Relaxed point defects in Li2Ga2HgZnS6 (C2)

Each is one defect in a periodic cell, named by the atoms that it adds and removes. Nearby atoms may have rearranged, and its site needn't be the most stable one. Unless it was free, the lattice is the bulk crystal's, which may come from another functional.

Hg in place of one Li atom (Ga18Hg10Li17S54Zn9, charge +1), relaxed in r2SCAN:
108
Lattice="-8.515 7.949 5.5225 -8.515 -7.949 5.5225 8.4732 7.949 11.0703" pbc="T T T"
S -1.568 0.069 1.351
Ga -2.89 1.258 2.782
S -4.187 -0.038 4.054
S -1.565 2.554 4.166
S -4.164 5.32 4.331
Ga -5.684 -4.043 5.521
Li -5.69 1.177 5.514
Ga -2.844 3.908 5.533
Ga 2.826 3.907 5.549
Zn -5.648 6.749 5.494
Zn -2.883 -1.199 5.56
Li -0.049 1.25 5.584
S -10.03 -2.623 6.698
S -4.365 -2.628 6.722
S -7.096 5.23 6.677
S -1.526 5.322 6.721
S -6.969 -5.392 6.886
S -9.798 2.535 6.876
S -4.116 2.515 6.859
S 1.544 2.559 6.901
S -7.172 -0.034 6.979
S -1.501 -0.041 6.986
S -4.342 7.909 7
Hg -11.432 3.992 8.234
Hg -8.523 -3.81 8.288
Li -11.353 -1.352 8.277
Li -5.692 -1.352 8.298
Ga -8.525 1.173 8.285
Ga -2.845 1.185 8.304
Hg -5.609 3.983 8.35
Hg -0.024 4.1 8.307
Li -2.839 6.599 8.298
Li 2.801 6.598 8.295
Hg -8.516 6.652 8.284
Ga -5.639 9.21 8.267
S -9.874 -0.034 9.597
S -4.2 -0.034 9.6
S -1.373 7.922 9.612
S -12.93 2.514 9.715
S -7.251 2.53 9.698
S -1.572 2.542 9.704
S -6.959 8.024 9.703
S -4.393 10.514 9.707
S -7.013 -2.626 9.877
S -9.944 5.235 9.899
S -4.166 5.326 9.87
S 1.486 5.325 9.877
Zn 5.582 6.674 11.012
Zn -8.528 -1.222 11.057
Zn -2.858 -1.222 11.066
Li -11.357 1.178 11.061
Li -5.691 1.178 11.059
Li -0.029 1.181 11.062
Ga -8.507 3.866 11.073
Ga -2.846 3.889 11.068
Ga 2.793 3.89 11.059
Zn -5.639 6.677 11.112
Zn -0.028 6.724 11.06
Li -2.852 9.147 11.065
Li 2.794 9.147 11.058
S -7.208 5.318 12.236
S -1.541 5.325 12.248
S -4.371 -2.615 12.254
S 4.111 5.326 12.256
S -9.812 2.541 12.41
S -4.151 2.549 12.403
S 1.515 2.544 12.419
S -1.309 10.501 12.418
S 4.334 10.515 12.416
S -7.191 -0.026 12.511
S -1.52 -0.029 12.526
S -4.336 7.929 12.526
S 1.317 7.92 12.511
Ga -8.538 1.188 13.826
Ga -2.874 1.2 13.815
Hg -11.344 4.119 13.816
Hg -5.696 4.078 13.835
Hg -0.032 4.1 13.819
Li -8.529 6.592 13.822
Li -2.857 6.598 13.83
Li 2.783 6.599 13.826
Ga -0.036 9.136 13.814
Ga -5.697 9.151 13.83
Hg -2.874 12.027 13.815
Hg 2.772 12.066 13.833
S -4.235 -0.02 15.121
S -7.05 7.922 15.121
S -1.38 7.926 15.134
S -7.265 2.548 15.226
S -1.601 2.557 15.221
S -4.422 10.496 15.244
S 1.238 10.484 15.234
S -9.856 5.333 15.401
S -4.199 5.333 15.396
S 1.471 5.321 15.404
S -1.36 13.267 15.412
Li -0.011 1.249 16.538
Ga -8.541 3.899 16.585
Ga -2.879 3.906 16.577
Zn -5.714 6.728 16.583
Zn -0.042 6.728 16.585
Li -2.882 9.126 16.587
Ga -0.06 11.813 16.574
S -7.229 5.333 17.77
S -4.372 7.915 18.048
Li -8.556 6.592 19.348
Ga -5.729 9.135 19.341
S -7.071 7.908 20.661

Li in place of one Hg atom (Ga18Hg8Li19S54Zn9, charge -1), relaxed in r2SCAN:
108
Lattice="-8.515 7.949 5.5225 -8.515 -7.949 5.5225 8.4732 7.949 11.0703" pbc="T T T"
S -1.494 -0.011 1.458
Ga -2.808 1.247 2.794
S -4.178 -0.011 4.064
S -1.525 2.629 4.108
S -4.169 5.336 4.346
Zn -2.853 -1.214 5.526
Li -5.681 1.193 5.522
Li -0.045 1.244 5.491
Ga -8.515 3.901 5.527
Ga -2.809 3.89 5.493
Ga 2.779 3.947 5.484
Zn -5.678 6.736 5.53
Li -8.487 -6.704 5.564
Ga -5.717 -4.061 5.562
Zn -8.562 -1.288 5.58
S -4.359 -2.614 6.71
S -7.197 5.328 6.716
S -1.537 5.342 6.717
S -9.948 -2.718 6.789
S -7.006 -5.319 6.944
S -9.803 2.557 6.881
S -4.118 2.553 6.866
S 1.538 2.557 6.881
S -7.177 -0.021 6.97
S -1.502 -0.014 6.978
S -4.351 7.938 6.991
Li -8.526 -3.943 8.287
Li -11.305 -1.387 8.264
Li -5.738 -1.39 8.313
Ga -8.523 1.185 8.285
Ga -2.859 1.202 8.285
Hg -11.37 4.087 8.305
Hg -5.674 4.087 8.275
Hg -0.023 4.102 8.265
Li -8.522 6.62 8.288
Li -2.862 6.611 8.289
Li 2.81 6.602 8.295
Ga -5.725 9.195 8.258
S -9.866 -0.019 9.605
S -4.208 -0.034 9.583
S -7.036 7.939 9.597
S -1.368 7.928 9.603
S -12.927 2.548 9.709
S -7.244 2.553 9.693
S -1.579 2.554 9.701
S -4.422 10.493 9.71
S -7.096 -2.721 9.786
S -9.846 5.327 9.862
S -4.185 5.327 9.871
S 1.48 5.319 9.875
Zn -8.479 -1.288 10.992
Li -5.698 1.184 11.048
Zn -5.702 6.743 11.046
Zn -2.868 -1.218 11.053
Li -11.364 1.191 11.055
Li -0.029 1.198 11.062
Ga -8.526 3.9 11.051
Ga -2.862 3.902 11.058
Ga 2.806 3.9 11.068
Zn -0.028 6.729 11.06
Zn 5.641 6.744 11.082
Li -2.868 9.151 11.057
Li 2.811 9.152 11.067
S -4.38 -2.613 12.234
S -7.202 5.324 12.241
S -1.535 5.321 12.249
S 4.128 5.326 12.256
S -9.811 2.558 12.41
S -4.151 2.551 12.409
S 1.521 2.555 12.423
S -1.311 10.5 12.424
S 4.364 10.497 12.413
S -7.193 -0.04 12.496
S -1.527 -0.022 12.519
S -4.354 7.923 12.518
S 1.313 7.926 12.518
Ga -8.532 1.189 13.802
Ga -2.865 1.216 13.833
Hg -11.401 4.09 13.826
Hg -5.69 4.115 13.839
Li -8.535 6.609 13.814
Li -2.866 6.603 13.83
Li 2.806 6.612 13.835
Ga -0.039 9.139 13.839
Ga -5.708 9.166 13.809
Hg 2.832 12.04 13.825
Hg -2.883 12.068 13.811
Hg -0.034 4.101 13.862
S -4.216 -0.025 15.129
S -7.044 7.931 15.127
S -1.376 7.911 15.149
S -7.263 2.548 15.222
S -1.597 2.555 15.241
S -4.423 10.498 15.237
S 1.239 10.506 15.234
S -9.862 5.324 15.392
S -4.192 5.337 15.414
S 1.484 5.34 15.408
S -1.37 13.274 15.41
Ga -8.542 3.9 16.586
Ga -2.833 3.949 16.64
Zn -5.706 6.734 16.593
Li -2.874 9.134 16.597
S -7.222 5.325 17.779
S -4.362 7.915 18.063
Li -8.552 6.608 19.357
Ga -5.714 9.149 19.359
S -7.07 7.936 20.669
